Relaxed surfaces of Y2PtZn16 (R3m)

Miller indices refer to the conventional cell with roughly a = 9.0 Å, c = 13.2 Å. A slab's termination, or an adsorbate's site, needn't be the most stable one. Unless it was free, the lattice is the bulk crystal's, which may come from another functional.

A (21-31) slab (4 Pt, 8 Y and 64 Zn atoms), relaxed in r2SCAN+rVV10 with the first 31 atoms held:
76
Lattice="6.6694 0 0 2.5462 15.4455 0 0 0 26.3728" pbc="T T F"
Zn 5.53 5.523 11.097
Zn 1.385 6.522 11.075
Pt 6.403 14.779 11.169
Zn 1.363 0.264 11.446
Zn 5.955 7.996 11.46
Zn 5.547 1.244 11.737
Zn 3.895 9.471 11.849
Zn 6.379 10.463 11.798
Zn 8.93 13.967 12.265
Y 0.852 3.477 12.402
Zn 4.213 3.613 12.442
Zn 2.234 11.287 12.363
Zn 8.081 8.712 12.621
Zn 6.804 12.732 12.846
Zn 2.986 1.28 13.093
Zn 6.853 6.429 13.28
Y 3.596 6.579 13.325
Zn 4.743 14.18 13.327
Zn 4.684 11.475 13.437
Zn 0.537 0.536 13.89
Zn 7.227 14.983 13.912
Pt 5.554 8.793 13.984
Zn 5.107 2.01 14.276
Zn 3.06 9.724 14.261
Zn 5.53 4.477 14.613
Zn 7.244 10.704 14.552
Zn 3.046 3.485 14.665
Zn 1.412 7.98 15.08
Zn 1.385 5.301 15.178
Y 2.55 12.936 15.217
Zn 5.911 13.073 15.257
Zn 5.856 3.247 7.667
Y 2.806 3.254 7.873
Zn 4.059 7.971 7.923
Zn 3.869 10.682 7.941
Zn 6.338 11.516 8.35
Zn 2.116 12.384 8.273
Zn 2.177 6.39 8.45
Pt 4.587 5.395 8.534
Zn 6.725 13.985 8.595
Zn 4.71 1.011 8.817
Zn 6.448 7.208 8.826
Zn 2.269 0.071 8.992
Zn 7.2 4.646 9.277
Zn 0.556 1.87 9.433
Zn 5.327 9.52 9.524
Y 1.743 9.465 9.619
Zn 8.983 14.703 9.594
Zn 5.152 3.252 10.116
Zn 3.774 7.274 10.385
Zn 2.99 4.718 10.537
Zn 7.691 12.487 10.512
Y 4.437 12.594 10.475
Zn 3.012 1.995 10.614
Zn 0.6 2.728 15.412
Zn 5.944 6.76 15.624
Zn 5.911 0.371 16.024
Zn 3.766 5.487 16.126
Zn 4.641 10.772 16.097
Y 2.704 0.594 16.167
Zn 3.927 8.213 16.219
Pt 4.701 2.807 16.8
Zn 2.152 9.924 16.802
Zn 6.376 8.993 16.871
Zn 6.859 11.465 17.167
Zn 2.256 3.581 17.295
Zn 6.558 4.596 17.384
Zn 4.78 13.102 17.512
Zn 7.132 13.951 17.572
Y 1.76 6.866 17.847
Zn 0.381 1.955 17.857
Zn 2.438 12.237 18.02
Zn 2.962 14.794 18.008
Zn 5.242 6.888 18.097
Zn 4.863 0.828 18.378
Zn 4.201 4.691 18.492

A (21-34) slab (5 Pt, 10 Y and 80 Zn atoms), relaxed in r2SCAN+rVV10 with the first 39 atoms held:
95
Lattice="6.6694 0 0 -1.6975 20.1981 0 0 0 27.7579" pbc="T T F"
Zn 4.458 3.187 11.708
Zn 3.623 0.779 11.991
Zn 5.257 9.859 11.98
Zn 2.775 10.941 11.955
Zn 2.834 5.016 12.338
Y 4.12 18.767 12.48
Zn 0.274 3.686 12.6
Zn 0.291 11.689 12.61
Zn 0.759 18.837 12.604
Zn 0.714 6.331 12.79
Zn -0.135 16.409 12.801
Zn 1.139 0.946 12.97
Pt 1.115 8.967 13.013
Zn -1.032 14.017 13.014
Zn 5.257 7.62 13.234
Y 2.224 14.094 13.151
Zn 5.284 1.678 13.65
Zn 2.834 2.767 13.597
Zn 4.435 11.886 13.589
Zn 3.609 9.442 13.86
Zn 2.775 7.034 14.144
Zn 4.409 16.114 14.133
Zn 1.926 17.196 14.108
Zn 1.986 11.271 14.49
Y 4.968 4.824 14.632
Zn 1.607 4.894 14.757
Zn -0.575 9.941 14.753
Zn -0.558 17.944 14.762
Zn -0.135 12.586 14.943
Zn 0.714 2.466 14.954
Zn 0.291 7.201 15.123
Zn 6.486 0.074 15.167
Pt 0.266 15.222 15.166
Y 3.073 0.151 15.304
Zn 4.409 13.875 15.386
Zn 1.986 9.023 15.75
Zn 3.586 18.141 15.742
Zn 4.435 7.933 15.802
Zn 2.76 15.697 16.013
Zn -0.134 20.103 7.649
Zn 1.798 18.637 7.832
Zn -0.846 17.726 7.925
Zn 1.613 3.822 8.642
Zn 0.68 13.916 8.562
Zn 0.372 1.739 8.68
Y 3.775 1.649 8.94
Zn 5.309 15.318 8.953
Pt 1.104 16.433 8.954
Zn 4.276 19.605 9.031
Zn 3.583 17.163 9.303
Zn 5.969 3.795 9.679
Zn 2.893 14.61 9.719
Zn 3.52 4.76 9.792
Zn 1.079 5.563 10.347
Zn 1.675 12.459 10.311
Zn 2 18.999 10.292
Zn 1.484 0.01 10.491
Y 4.961 12.512 10.458
Zn -0.579 17.626 10.522
Zn 0.705 10.159 10.581
Zn -0.196 7.855 10.845
Zn 0.305 14.786 10.929
Zn 6.096 1.391 11.038
Pt 1.941 2.589 11.017
Y 3.02 7.861 11.115
Zn 5.244 5.683 11.405
Zn 2.06 16.669 11.429
Zn 4.429 15.668 11.479
Zn 2.774 3.188 16.229
Zn 5.251 2.213 16.315
Zn 1.924 13.247 16.384
Zn 1.144 17.51 16.626
Y 4.152 11.086 16.661
Zn 0.714 11.055 16.905
Zn 0.199 4.186 16.996
Zn -1.338 16.129 16.99
Pt 1.172 1.234 17.239
Zn -0.182 8.746 17.171
Zn -0.941 18.846 17.198
Y 2.278 6.38 17.273
Zn 5.621 6.383 17.346
Zn -0.551 13.423 17.364
Zn 3.583 20.1 17.42
Zn 4.376 4.28 17.874
Zn 3.766 14.231 17.922
Zn 1.228 15.167 18.01
Zn 3.635 1.735 18.346
Zn 1.91 3.581 18.674
Zn 1.17 19.535 18.739
Y 3.298 17.345 18.774
Zn 6.051 2.527 18.894
Zn 0.088 17.127 18.99
Zn 1.331 1.19 19.813
Zn 5.232 0.24 19.894
Zn -1.124 19.027 19.96

A (01-11) slab (5 Pt, 10 Y and 80 Zn atoms), relaxed in r2SCAN+rVV10 with the first 28 atoms held:
95
Lattice="8.8114 0 0 -4.4057 15.0212 0 0 0 26.1441" pbc="T T F"
Zn -1.283 8.502 11.216
Zn 1.283 8.502 11.216
Zn 0 14.818 11.623
Zn 0 0.385 11.921
Zn 0 10.531 12.032
Zn 4.406 5.649 12.205
Pt 0 6.268 12.486
Zn -1.289 12.538 12.862
Zn 1.289 12.538 12.862
Zn 2.239 4.714 13.071
Zn 6.572 4.714 13.071
Zn 2.572 7.368 13.139
Zn 6.24 7.368 13.139
Y 4.406 12.382 13.139
Zn -2.214 14.881 13.145
Zn 2.214 14.881 13.145
Y 4.406 2.427 13.175
Zn -2.265 10.065 13.207
Zn 2.265 10.065 13.207
Zn 1.283 2.202 13.407
Zn 7.528 2.202 13.407
Zn 0 8.519 13.814
Zn 4.406 9.107 14.112
Zn 0 4.231 14.223
Zn 0 14.371 14.396
Pt 4.406 14.99 14.677
Zn -1.289 6.239 15.053
Zn 1.289 6.239 15.053
Zn 0 3.125 8.049
Zn 4.406 8.175 7.991
Zn 2.259 2.25 8.539
Zn 6.552 2.25 8.539
Pt 4.406 3.818 8.473
Zn 3.021 10.161 8.471
Zn 5.79 10.161 8.471
Zn 1.984 4.871 8.615
Zn 6.827 4.871 8.615
Zn -2.07 12.429 8.643
Zn 2.07 12.429 8.643
Zn -2.156 7.718 8.817
Zn 2.156 7.718 8.817
Y 0 10 8.844
Y 0 0.066 8.902
Zn -1.303 14.785 9.019
Zn 1.303 14.785 9.019
Zn 4.406 6.14 9.421
Zn 0 6.567 9.367
Zn 4.406 11.957 9.811
Zn 4.406 1.727 9.953
Pt 0 12.609 10.233
Zn 3.088 3.778 10.765
Zn 5.723 3.778 10.765
Zn 2.143 6.156 10.894
Zn 6.669 6.156 10.894
Zn -2.245 11.026 10.879
Zn 2.245 11.026 10.879
Zn -2.616 13.632 10.912
Zn 2.616 13.632 10.912
Zn 2.106 1.381 11.011
Zn 6.705 1.381 11.011
Y 0 3.72 11.008
Y 4.406 8.767 11.113
Y 4.406 6.06 15.302
Y 0 11.105 15.293
Zn -2.147 13.414 15.272
Zn 2.147 13.414 15.272
Zn 2.582 1.083 15.373
Zn 6.229 1.083 15.373
Zn 2.267 3.705 15.37
Zn 6.545 3.705 15.37
Zn -2.12 8.601 15.386
Zn 2.12 8.601 15.386
Zn -3.09 10.968 15.501
Zn 3.09 10.968 15.501
Zn 0 2.174 16.092
Zn 4.406 12.977 16.391
Zn 4.406 2.777 16.505
Pt 4.406 8.665 16.776
Zn 0 8.107 17.019
Zn -3.078 14.93 17.307
Zn 3.078 14.93 17.307
Y 0 4.889 17.438
Y 0 14.708 17.417
Zn 2.412 7.098 17.526
Zn 6.399 7.098 17.526
Zn -2.047 9.779 17.642
Zn 2.047 9.779 17.642
Zn -2.149 12.409 17.639
Zn 2.149 12.409 17.639
Zn 2.098 2.315 17.659
Zn 6.714 2.315 17.659
Zn 3.048 4.662 17.726
Zn 5.764 4.662 17.726
Zn 4.406 10.915 17.979
Zn 0 11.349 18.248

A (02-21) slab (3 Pt, 6 Y and 48 Zn atoms), relaxed in r2SCAN+rVV10 with the first 19 atoms held:
57
Lattice="8.8114 0 0 -4.4057 8.9929 0 0 0 25.6213" pbc="T T F"
Y 4.406 3.423 11.31
Zn -1.283 3.261 11.59
Zn 1.283 3.261 11.59
Zn 2.191 0.925 11.906
Zn 6.62 0.925 11.906
Zn 0 5.427 11.887
Zn -1.289 7.577 12.203
Zn 1.289 7.577 12.203
Y 4.406 7.493 12.51
Zn -2.265 5.262 13.14
Zn 2.265 5.262 13.14
Zn 4.406 0.735 13.244
Pt 0 1.404 13.366
Zn 2.572 2.63 13.731
Zn 6.24 2.63 13.731
Zn 0 3.911 14.106
Zn 2.239 0.039 14.312
Zn 6.572 0.039 14.312
Zn 4.406 4.554 14.251
Y 4.406 8.855 7.886
Zn -1.24 8.804 8.032
Zn 1.24 8.804 8.032
Zn -2.097 6.441 8.166
Zn 2.097 6.441 8.166
Zn 4.406 2.01 8.324
Zn 3.052 4.162 8.54
Zn 5.76 4.162 8.54
Y 0 4.183 8.945
Zn 2.067 1.859 9.276
Zn 6.745 1.859 9.276
Zn 4.406 6.246 9.447
Pt 0 6.966 9.693
Zn -2.575 8.16 10.09
Zn 2.575 8.16 10.09
Zn 4.406 0.485 10.526
Zn 0 1.147 10.582
Zn -2.261 5.614 10.668
Zn 2.261 5.614 10.668
Y 0 6.816 14.892
Zn -3.102 6.718 15.151
Zn 3.102 6.718 15.151
Zn -2.109 4.424 15.528
Zn 2.109 4.424 15.528
Zn 4.406 8.893 15.514
Zn 1.303 2.008 16.024
Zn 7.509 2.008 16.024
Y 4.406 1.882 16.136
Zn -2.175 8.678 16.909
Zn 2.175 8.678 16.909
Pt 4.406 4.794 16.964
Zn 0 4.413 17.114
Zn -2.044 6.155 17.494
Zn 2.044 6.155 17.494
Zn 4.406 7.304 17.557
Zn 0 7.814 17.709
Zn 2.396 3.54 17.861
Zn 6.415 3.54 17.861

A (13-41) slab (5 Pt, 10 Y and 80 Zn atoms), relaxed in r2SCAN+rVV10 with the first 36 atoms held:
95
Lattice="10.0141 0 0 2.746 13.8644 0 0 0 25.4921" pbc="T T F"
Zn 10.147 3.415 10.789
Zn 6.521 1.313 11.036
Zn 10.379 10.996 10.994
Zn 2.643 3.301 11.127
Zn 4.826 11.347 11.112
Zn 10.398 8.126 11.391
Zn 6.285 5.645 11.458
Y 7.748 12.467 11.487
Zn 1.278 5.605 11.576
Zn 10.965 13.483 11.827
Zn 7.863 7.491 12.104
Y 1.347 0.647 12.172
Zn 2.856 7.468 12.173
Zn 8.784 4.949 12.261
Zn 4.292 1.721 12.532
Zn 6.52 9.768 12.516
Zn 2.646 11.766 12.605
Pt 8.754 2.105 12.661
Zn 9.017 9.647 12.877
Zn 4.01 9.654 12.855
Zn 6.502 3.364 13.083
Zn 5.391 7.545 13.125
Zn 0.95 3.715 13.2
Zn 11.527 9.533 13.216
Zn 6.521 0.494 13.48
Zn 5.155 11.877 13.547
Y 3.872 4.835 13.576
Zn 10.162 11.837 13.665
Zn 7.089 5.851 13.916
Zn 6.733 13.723 14.193
Y 10.231 6.879 14.261
Zn 7.654 11.181 14.349
Zn 11.74 13.7 14.262
Zn 2.643 2.135 14.605
Zn 3.162 7.953 14.62
Zn 8.784 4.134 14.694
Zn 3.42 1.259 7.628
Zn 3.602 6.117 8.068
Zn 2.897 8.727 8.095
Y 6.255 2.223 8.167
Zn 7.657 8.754 8.187
Zn 9.182 3.434 8.37
Zn 7.684 13.295 8.4
Zn 11.512 11.069 8.543
Pt 3.731 3.573 8.665
Zn 1.383 4.666 8.663
Zn 4.028 10.888 8.686
Zn 8.99 11.147 8.66
Zn 10.237 8.917 8.816
Zn 5.871 5.246 8.908
Zn 6.482 10.955 8.926
Zn 1.471 1.932 9.121
Zn 10.153 13.293 9.249
Zn 5.18 13.223 9.325
Y 8.79 6.238 9.47
Zn 1.812 7.105 9.565
Zn 8.974 1.303 9.842
Y 5.242 8.255 10.003
Zn 2.712 12.733 9.992
Zn 3.946 1.229 10.157
Zn 7.616 3.555 10.492
Zn 8.152 9.472 10.517
Zn 3.756 5.601 10.619
Pt 2.6 9.667 10.652
Zn 5.132 3.464 10.844
Pt 7.63 8.329 14.737
Zn 10.146 2.001 14.909
Zn 5.156 2.138 14.879
Zn 5.389 9.635 15.06
Zn 4.25 13.713 15.103
Zn 9.851 9.841 15.221
Zn 7.651 1.866 15.292
Zn 5.306 6.629 15.72
Y 2.735 11.082 15.692
Zn 1.29 4.14 15.86
Zn 6.286 4.206 15.919
Zn 6.182 12.186 16.178
Zn 2.79 6.103 16.301
Y 9.112 13.153 16.319
Zn 7.835 6.068 16.479
Zn 3.721 3.543 16.555
Pt 3.741 0.849 16.68
Zn 11.536 8.388 16.78
Zn 9.35 0.223 16.874
Zn 7.802 10.395 16.909
Zn 9.026 8.192 17.065
Zn 3.955 8.414 17.092
Zn 1.44 1.842 17.221
Zn 10.323 6.036 17.2
Zn 6.468 8.286 17.235
Zn 5.869 2.111 17.393
Y 8.785 3.325 17.55
Zn 10.365 10.623 17.527
Zn 5.113 10.533 17.637
Zn 4.409 13.159 17.606

A (13-41) slab (5 Pt, 10 Y and 80 Zn atoms), relaxed in r2SCAN+rVV10 with the first 36 atoms held:
95
Lattice="10.0141 0 0 2.746 13.8644 0 0 0 26.4585" pbc="T T F"
Zn 6.502 3.364 11.363
Zn 5.391 7.545 11.405
Zn 0.95 3.715 11.481
Zn 11.527 9.533 11.497
Zn 6.521 0.494 11.761
Zn 5.155 11.877 11.827
Y 3.872 4.835 11.856
Zn 10.162 11.837 11.946
Zn 7.089 5.851 12.197
Y 10.231 6.879 12.541
Zn 6.733 13.723 12.474
Zn 11.74 13.7 12.543
Zn 7.654 11.181 12.63
Zn 2.643 2.135 12.886
Zn 3.162 7.953 12.901
Zn 8.784 4.134 12.974
Pt 7.623 8.337 13.03
Zn 5.14 2.015 13.247
Zn 10.147 2.022 13.225
Zn 5.372 9.596 13.452
Zn 4.26 13.777 13.494
Zn 7.65 1.901 13.585
Zn 9.833 9.947 13.57
Zn 5.391 6.726 13.849
Zn 1.278 4.245 13.916
Y 2.741 11.067 13.945
Zn 6.285 4.205 14.034
Zn 5.958 12.083 14.285
Zn 2.856 6.091 14.562
Zn 7.863 6.068 14.631
Y 9.1 13.111 14.63
Zn 3.777 3.549 14.719
Zn 9.299 0.321 14.99
Zn 11.527 8.368 14.975
Pt 3.746 0.705 15.119
Zn 7.654 10.366 15.063
Zn 10.046 13.116 7.874
Zn 2.274 7.44 7.996
Zn 9.019 1.154 8.296
Zn 2.471 12.289 8.384
Y 5.091 8.42 8.54
Zn 8.007 9.6 8.742
Zn 7.643 3.432 8.85
Zn 3.806 5.636 8.785
Zn 10.238 10.774 8.768
Zn 10.188 3.232 9.028
Pt 2.582 9.767 9.029
Zn 5.112 3.485 9.141
Zn 6.419 1.282 9.199
Zn 4.742 11.441 9.295
Zn 2.616 3.304 9.442
Zn 10.364 8.142 9.484
Zn 6.283 5.65 9.596
Zn 1.251 5.588 9.653
Y 7.705 12.451 9.829
Zn 7.869 7.485 10.215
Zn 10.997 13.493 10.185
Y 1.312 0.615 10.409
Zn 8.83 5.003 10.403
Zn 2.796 7.433 10.534
Zn 4.256 1.658 10.67
Zn 6.494 9.788 10.847
Pt 8.749 2.068 11.011
Zn 2.654 11.793 10.966
Zn 9.048 9.603 11.135
Zn 4.004 9.677 11.202
Zn 9.011 8.247 15.264
Zn 4.014 8.34 15.272
Zn 1.5 1.973 15.454
Zn 10.371 6.119 15.505
Zn 6.52 8.104 15.661
Zn 5.98 2.396 15.817
Y 8.901 3.463 16.055
Zn 4.189 12.91 16.087
Zn 10.186 10.39 16.231
Zn 2.043 4.424 16.291
Zn 5.124 10.441 16.304
Y 5.241 5.497 16.656
Zn 11.707 12.327 16.69
Zn 2.587 9.747 16.916
Zn 6.696 12.305 16.851
Zn 7.646 0.747 17.029
Pt 2.66 6.996 17.136
Zn 8.233 6.53 17.203
Zn 3.886 2.822 17.347
Zn 5.146 0.591 17.35
Zn 10.084 0.821 17.468
Zn 10.373 8.081 17.531
Zn 2.592 0.687 17.627
Zn 9.192 12.284 17.56
Zn 4.762 8.335 17.77
Y 7.677 9.57 17.911
Zn 10.432 5.505 18.039
Zn 1.198 2.925 18.187
Zn 2.884 4.954 18.605

A (21-34) slab (5 Pt, 10 Y and 80 Zn atoms), relaxed in r2SCAN+rVV10 with the first 33 atoms held:
95
Lattice="6.6694 0 0 -1.6975 20.1981 0 0 0 25.8159" pbc="T T F"
Y 3.073 7.839 10.998
Zn 6.106 1.365 11.081
Zn 5.284 5.631 11.436
Zn 1.986 16.71 11.444
Zn 4.435 15.621 11.497
Zn 4.458 3.187 11.708
Zn 3.623 0.779 11.991
Zn 5.257 9.859 11.98
Zn 2.775 10.941 11.955
Zn 2.834 5.016 12.338
Y 4.12 18.767 12.48
Zn 0.274 3.686 12.6
Zn 0.291 11.689 12.61
Zn 0.759 18.837 12.604
Zn 0.714 6.331 12.79
Zn -0.135 16.409 12.801
Zn 1.139 0.946 12.97
Pt 1.115 8.967 13.013
Zn -1.032 14.017 13.014
Zn 5.257 7.62 13.234
Y 2.224 14.094 13.151
Zn 5.284 1.678 13.65
Zn 2.834 2.767 13.597
Zn 4.435 11.886 13.589
Zn 3.609 9.442 13.86
Zn 2.775 7.034 14.144
Zn 4.409 16.114 14.133
Zn 1.926 17.196 14.108
Zn 1.986 11.271 14.49
Y 4.968 4.824 14.632
Zn 1.607 4.894 14.757
Zn -0.575 9.941 14.753
Zn -0.558 17.944 14.762
Zn -0.165 20.033 7.646
Zn -0.933 17.681 7.922
Zn 1.748 18.57 7.86
Zn 3.507 8.306 8.016
Zn 2.155 6.293 8.233
Zn 2.769 12.679 8.185
Zn 0.499 11.286 8.341
Zn 1.459 3.932 8.381
Y 5.723 6.29 8.371
Zn 0.521 13.838 8.364
Zn 1.033 8.624 8.531
Zn 0.453 1.711 8.701
Y 3.768 1.627 8.911
Zn 5.229 15.294 8.91
Pt 1.024 16.342 8.864
Zn 5.376 9.511 9.1
Zn 4.308 19.596 9.1
Zn 2.955 10.435 9.244
Zn 3.528 17.173 9.348
Zn 5.977 3.641 9.736
Zn 3.534 4.695 9.731
Zn 2.849 14.696 9.728
Zn 2.027 19.032 10.289
Y 4.959 12.478 10.363
Zn 1.519 0.047 10.52
Zn 1.085 5.372 10.488
Zn -0.529 17.652 10.504
Zn 0.753 10.129 10.65
Zn 1.619 12.599 10.553
Zn -0.212 7.79 10.846
Zn 0.288 14.772 10.844
Pt 1.95 2.708 10.863
Zn 0.651 2.546 14.907
Zn -0.148 12.556 14.982
Zn 6.478 0.03 15.082
Zn 0.318 7.254 15.106
Pt 0.281 15.156 15.1
Y 3.069 0.128 15.264
Zn 4.433 13.854 15.332
Zn 2.02 9.053 15.832
Zn 4.493 7.947 15.863
Zn 3.638 18.108 15.88
Zn 2.783 15.669 16.01
Zn 1.911 13.208 16.345
Zn 5.177 2.23 16.393
Zn 2.697 3.247 16.465
Y 4.167 11.058 16.678
Zn 1.166 17.518 16.655
Zn -1.32 16.286 16.948
Zn 0.711 11.055 16.963
Pt 0.965 1.328 17.126
Zn 0.352 4.001 17.096
Zn -0.127 8.757 17.235
Zn -0.743 18.956 17.218
Y 2.325 6.401 17.268
Zn 5.905 6.382 17.378
Zn -0.594 13.336 17.442
Zn 3.724 20.143 17.473
Zn 4.544 4.391 17.615
Zn 1.027 15.202 17.741
Zn 3.75 14.136 17.818
Zn 3.255 1.117 17.993

A (20-25) slab (5 Pt, 10 Y and 80 Zn atoms), relaxed in r2SCAN+rVV10 with the first 33 atoms held:
95
Lattice="8.8114 0 0 -4.4057 15.3673 0 0 0 26.0081" pbc="T T F"
Zn 1.283 2.958 11.045
Zn 7.528 2.958 11.045
Y 4.406 2.74 11.284
Zn -2.239 13.622 11.431
Zn 2.239 13.622 11.431
Zn 4.406 5.886 11.466
Zn -1.834 9.331 11.933
Zn 1.834 9.331 11.933
Zn 4.406 12.816 12.418
Zn 2.265 5.043 12.479
Zn 6.546 5.043 12.479
Y 0 0.595 12.654
Zn 3.117 0.329 12.828
Zn 5.694 0.329 12.828
Zn 0 3.9 13.018
Zn 4.406 10.077 13.04
Zn -2.191 11.6 13.007
Zn 2.191 11.6 13.007
Pt 0 13.136 13.018
Zn 3.123 7.484 13.186
Zn 5.689 7.484 13.186
Y 0 7.266 13.425
Zn 2.239 2.78 13.572
Zn 6.572 2.78 13.572
Zn 0 10.412 13.608
Zn -2.572 13.857 14.075
Zn 2.572 13.857 14.075
Zn 4.406 1.975 14.56
Zn -2.141 9.569 14.62
Zn 2.141 9.569 14.62
Y 4.406 5.121 14.796
Zn -1.289 4.855 14.969
Zn 1.289 4.855 14.969
Zn 1.966 0.272 7.907
Zn 4.398 3.68 8.342
Zn -2.298 11.515 8.342
Zn 2.35 11.6 8.313
Zn 2.143 2.662 8.532
Zn -1.253 6.547 8.516
Zn 1.193 6.532 8.548
Y 4.385 6.95 8.551
Zn 4.399 10.141 8.553
Zn 4.389 0.95 8.669
Zn 6.593 2.514 8.666
Zn -1.199 13.683 8.657
Zn 1.346 13.796 8.777
Pt -0.056 4.122 8.884
Zn -2.173 9.057 9.135
Zn 0.013 1.443 9.224
Zn 2.157 9.114 9.154
Y 4.43 13.65 9.289
Zn 2.555 4.804 9.722
Zn 6.235 4.798 9.683
Zn 6.682 0.469 10.162
Zn -0.005 8.34 10.276
Zn 2.15 0.61 10.46
Y -0.005 11.47 10.54
Zn -3.171 11.09 10.713
Zn 3.144 11.113 10.708
Zn 2.199 7.087 10.845
Zn -0.013 14.729 10.798
Zn 6.607 7.081 10.86
Pt 4.402 8.613 10.892
Zn -0.007 5.574 10.963
Pt 0.007 2.265 15.096
Zn 6.622 0.746 15.176
Zn 2.198 0.758 15.173
Zn 4.408 8.494 15.192
Zn 0.001 14.581 15.168
Zn 1.263 12.045 15.303
Zn -1.236 12.066 15.296
Y 4.413 11.773 15.527
Zn 6.658 7.238 15.587
Zn 4.413 14.884 15.74
Zn 2.119 7.378 15.868
Zn 2.514 3.021 16.346
Zn 6.302 2.988 16.312
Zn -0.016 6.396 16.828
Y -0.019 9.561 16.803
Zn -2.237 14.125 16.931
Zn 2.271 14.066 16.92
Pt 4.457 6.805 17.187
Zn 0.039 3.755 17.265
Zn 2.278 5.39 17.349
Zn 3.101 9.316 17.269
Zn 5.632 9.498 17.298
Zn 6.568 5.215 17.392
Y 4.416 0.931 17.53
Zn 1.244 1.194 17.524
Zn 7.602 1.178 17.5
Zn 0.017 13.022 17.498
Zn 4.387 4.123 17.683
Zn 2.098 11.558 17.702
Zn -2.122 11.677 17.692
Zn -1.99 7.561 18.129

A (0001) slab (3 Pt, 6 Y and 48 Zn atoms), relaxed in r2SCAN+rVV10 with the first 19 atoms held:
57
Lattice="8.8114 0 0 -4.4057 7.6309 0 0 0 26.9594" pbc="T T F"
Zn -1.283 2.229 11.963
Zn 1.283 2.229 11.963
Y 4.406 2.544 12.038
Y 0 5.087 11.969
Zn -3.117 5.405 11.963
Zn 3.117 5.405 11.963
Zn -1.834 7.627 11.963
Zn 1.834 7.627 11.963
Zn 0 0 13.298
Zn 4.406 0.042 13.955
Zn 2.239 3.794 13.955
Zn 6.572 3.794 13.955
Zn 0 2.557 14.125
Zn -2.191 6.352 14.125
Zn 2.191 6.352 14.125
Zn 2.265 1.308 14.321
Zn 6.546 1.308 14.321
Zn 4.406 5.015 14.321
Pt 0 5.087 14.997
Zn 3.139 0.292 7.573
Zn 5.672 0.292 7.573
Zn 1.822 2.573 7.573
Zn 6.989 2.573 7.573
Zn 3.089 4.766 7.573
Zn 5.723 4.766 7.573
Y 0 0 7.75
Y 0 5.087 7.86
Zn 4.406 2.544 8.8
Zn 0 2.576 9.626
Zn -2.174 6.343 9.626
Zn 2.174 6.343 9.626
Zn 2.233 1.289 9.809
Zn 6.578 1.289 9.809
Zn 4.406 5.052 9.809
Zn -2.154 3.844 10.043
Zn 2.154 3.844 10.043
Zn 0 7.574 10.043
Pt 0 0 10.66
Y 4.406 2.544 16.247
Zn -1.299 2.891 16.27
Zn 1.299 2.891 16.27
Zn -2.552 5.06 16.27
Zn 2.552 5.06 16.27
Zn -1.253 7.311 16.27
Zn 1.253 7.311 16.27
Y 0 0 16.395
Zn 2.211 1.276 18.325
Zn 6.601 1.276 18.325
Zn 4.406 5.078 18.325
Zn 0 2.489 18.489
Zn -2.25 6.386 18.489
Zn 2.25 6.386 18.489
Zn -2.199 3.817 18.681
Zn 2.199 3.817 18.681
Zn 0 7.627 18.681
Pt 4.406 2.544 18.927
Zn 0 5.087 18.858
